Relaxed surfaces of TiIr3O8 (Immm)

Miller indices refer to the conventional cell with roughly a = 6.2 Å, b = 6.4 Å, c = 6.4 Å. A slab's termination, or an adsorbate's site, needn't be the most stable one. Unless it was free, the lattice is the bulk crystal's, which may come from another functional.

A (001) slab (9 Ir, 24 O and 3 Ti atoms), relaxed in RPBE:
36
Lattice="6.2645 0 0 0 6.5392 0 0 0 23.7377" pbc="T T F"
O 0 0 7.374
O 3.132 0 7.358
O 1.622 2.017 8.523
O 4.643 2.017 8.523
O 1.622 4.522 8.523
O 4.643 4.522 8.523
Ir 1.567 0 8.552
Ir 4.698 0 8.552
Ir 0 3.27 8.687
Ti 3.132 3.27 8.748
O 0 0 9.827
O 3.132 0 9.871
O 0 3.27 10.62
O 3.132 3.27 10.596
Ti 0 0 11.869
Ir 3.132 0 11.869
O 1.529 1.267 11.869
O 4.736 1.267 11.869
Ir 1.576 3.27 11.869
Ir 4.688 3.27 11.869
O 1.529 5.272 11.869
O 4.736 5.272 11.869
O 0 3.27 13.117
O 3.132 3.27 13.142
O 0 0 13.911
O 3.132 0 13.867
Ti 3.132 3.27 14.99
Ir 0 3.27 15.05
Ir 1.567 0 15.185
Ir 4.698 0 15.185
O 1.622 2.017 15.215
O 4.643 2.017 15.215
O 1.622 4.522 15.215
O 4.643 4.522 15.215
O 0 0 16.364
O 3.132 0 16.38

A (001) slab with O added as an adsorbate (9 Ir, 25 O and 3 Ti atoms), relaxed in RPBE with the first 22 atoms held:
37
Lattice="6.2645 0 0 0 6.5392 0 0 0 23.7377" pbc="T T F"
O 0 0 6.124
O 3.132 0 6.108
Ir 1.567 0 7.302
Ir 4.698 0 7.302
O 1.622 2.017 7.273
O 4.643 2.017 7.273
O 1.622 4.522 7.273
O 4.643 4.522 7.273
Ir 0 3.27 7.437
Ti 3.132 3.27 7.498
O 0 0 8.577
O 3.132 0 8.621
O 3.132 3.27 9.346
O 0 3.27 9.37
Ti 0 0 10.619
Ir 3.132 0 10.619
O 1.529 1.267 10.619
O 4.736 1.267 10.619
Ir 1.576 3.27 10.619
Ir 4.688 3.27 10.619
O 1.529 5.272 10.619
O 4.736 5.272 10.619
O 0 3.27 11.915
O 3.132 3.269 11.871
O 0 6.536 12.641
O 3.132 6.536 12.61
Ti 3.132 3.266 13.707
O 1.623 2.014 13.899
O 4.642 2.014 13.899
O 1.621 4.52 13.9
O 4.643 4.52 13.9
Ir 1.564 6.536 13.916
Ir 4.7 6.536 13.916
Ir 0 3.267 13.978
O 0 6.537 15.088
O 3.132 6.536 15.105
O 0 3.26 15.746

A (001) slab with O added as an adsorbate (9 Ir, 25 O and 3 Ti atoms), relaxed in RPBE with the first 22 atoms held:
37
Lattice="6.2645 0 0 0 6.5392 0 0 0 23.7377" pbc="T T F"
O 0 0 6.124
O 3.132 0 6.108
Ir 1.567 0 7.302
Ir 4.698 0 7.302
O 1.622 2.017 7.273
O 4.643 2.017 7.273
O 1.622 4.522 7.273
O 4.643 4.522 7.273
Ir 0 3.27 7.437
Ti 3.132 3.27 7.498
O 0 0 8.577
O 3.132 0 8.621
O 3.132 3.27 9.346
O 0 3.27 9.37
Ti 0 0 10.619
Ir 3.132 0 10.619
O 1.529 1.267 10.619
O 4.736 1.267 10.619
Ir 1.576 3.27 10.619
Ir 4.688 3.27 10.619
O 1.529 5.272 10.619
O 4.736 5.272 10.619
O 3.132 3.27 11.837
O 0 3.27 11.852
O 0 0 12.634
O 3.132 0 12.609
Ir 0 3.27 13.774
Ir 1.551 0 13.92
Ir 4.712 0 13.92
O 1.54 1.98 13.923
O 4.724 1.98 13.924
O 1.54 4.56 13.923
O 4.724 4.559 13.924
Ti 3.132 3.27 14.369
O 0 0 15.116
O 3.132 0 15.091
O 3.13 3.27 15.994

A (001) slab with Cl added as an adsorbate (1 Cl, 9 Ir, 24 O and 3 Ti atoms), relaxed in RPBE with the first 22 atoms held:
37
Lattice="6.2645 0 0 0 6.5392 0 0 0 23.7377" pbc="T T F"
O 0 0 6.124
O 3.132 0 6.108
Ir 1.567 0 7.302
Ir 4.698 0 7.302
O 1.622 2.017 7.273
O 4.643 2.017 7.273
O 1.622 4.522 7.273
O 4.643 4.522 7.273
Ir 0 3.27 7.437
Ti 3.132 3.27 7.498
O 0 0 8.577
O 3.132 0 8.621
O 3.132 3.27 9.346
O 0 3.27 9.37
Ti 0 0 10.619
Ir 3.132 0 10.619
O 1.529 1.267 10.619
O 4.736 1.267 10.619
Ir 1.576 3.27 10.619
Ir 4.688 3.27 10.619
O 1.529 5.272 10.619
O 4.736 5.272 10.619
O 0 3.269 11.883
O 3.132 3.27 11.872
O 0 0 12.642
O 3.132 0 12.609
Ti 3.131 3.269 13.726
Ir 1.567 0.001 13.919
Ir 4.697 0 13.919
O 1.626 2.008 13.894
O 4.636 2.008 13.897
Ir 6.264 3.269 13.915
O 1.626 4.53 13.896
O 4.638 4.531 13.896
O 0.001 0 15.081
O 3.132 -0.001 15.107
Cl 6.263 3.268 16.197
